Relaxed structures: P42/mnm GeO2(100) on Pnnm InS(010)

4 cells of GeO2(100) on 3 of InS(010), with [010] along [100]; the film is strained by +3.1% and +2.0% in the plane and −2.4% along its normal. The learned potential PET-MAD placed the film on the substrate, for up to three pairs of terminations. DFT then relaxed up to 6 Å on each side of the interface, with the rest of the substrate held and the rest of the film rigid, and the same atoms of each slab alone.

The strained slab of P42/mnm GeO2(100) alone (32 Ge and 64 O atoms), relaxed in r2SCAN+rVV10:
96
Lattice="0 4.4877 0 -11.8632 0 0 0 0 30.24" pbc="T T F"
O -9.39 0.589 6.652
O -6.425 0.589 6.651
O -3.459 0.587 6.652
O -0.493 0.588 6.651
Ge -10.873 1.085 7.611
Ge -7.907 1.087 7.61
Ge -4.942 1.086 7.611
Ge -1.976 1.083 7.612
O -9.388 2.164 8.406
O -6.422 2.164 8.406
O -3.456 2.163 8.406
O -0.49 2.164 8.405
O -10.871 4.313 8.929
O -7.905 4.316 8.929
O -4.94 4.313 8.929
O -1.974 4.311 8.93
Ge -9.387 3.421 9.763
Ge -6.422 3.42 9.763
Ge -3.457 3.419 9.763
Ge -0.489 3.42 9.763
O -10.87 2.579 10.619
O -7.904 2.579 10.619
O -4.94 2.578 10.617
O -1.973 2.578 10.617
O -9.387 0.338 11.043
O -6.422 0.335 11.044
O -3.455 0.335 11.045
O -0.491 0.334 11.047
Ge -10.87 1.18 11.901
Ge -7.904 1.18 11.901
Ge -4.939 1.18 11.901
Ge -1.973 1.18 11.901
O -9.387 2.029 12.759
O -6.421 2.029 12.759
O -3.456 2.029 12.759
O -0.49 2.029 12.759
O -10.871 4.271 13.188
O -7.905 4.271 13.188
O -4.939 4.271 13.188
O -1.974 4.271 13.188
Ge -9.388 3.424 14.047
Ge -6.422 3.424 14.047
Ge -3.457 3.424 14.047
Ge -0.491 3.424 14.047
O -10.871 2.575 14.906
O -7.905 2.575 14.906
O -4.939 2.575 14.906
O -1.974 2.575 14.906
O -9.387 0.331 15.335
O -6.421 0.331 15.335
O -3.456 0.331 15.335
O -0.49 0.331 15.335
Ge -10.87 1.18 16.193
Ge -7.904 1.18 16.193
Ge -4.939 1.18 16.193
Ge -1.973 1.18 16.193
O -9.387 2.029 17.051
O -6.421 2.029 17.051
O -3.456 2.029 17.051
O -0.49 2.029 17.051
O -10.871 4.271 17.481
O -7.905 4.271 17.481
O -4.939 4.271 17.481
O -1.974 4.271 17.481
Ge -9.388 3.424 18.34
Ge -6.422 3.424 18.34
Ge -3.457 3.424 18.34
Ge -0.491 3.424 18.34
O -10.871 2.583 19.202
O -7.905 2.583 19.202
O -4.939 2.583 19.202
O -1.974 2.583 19.202
O -9.387 0.338 19.628
O -6.422 0.338 19.628
O -3.456 0.338 19.628
O -0.49 0.338 19.628
Ge -10.871 1.179 20.482
Ge -7.905 1.179 20.482
Ge -4.939 1.179 20.482
Ge -1.973 1.179 20.482
O -9.389 2.073 21.318
O -6.423 2.073 21.318
O -3.457 2.073 21.318
O -0.491 2.073 21.318
O -10.871 4.413 21.847
O -7.905 4.413 21.847
O -4.939 4.413 21.847
O -1.973 4.413 21.847
Ge -9.392 3.334 22.637
Ge -6.426 3.334 22.637
Ge -3.461 3.334 22.637
Ge -0.495 3.334 22.637
O -10.876 2.839 23.599
O -7.91 2.839 23.599
O -4.944 2.839 23.599
O -1.978 2.839 23.599
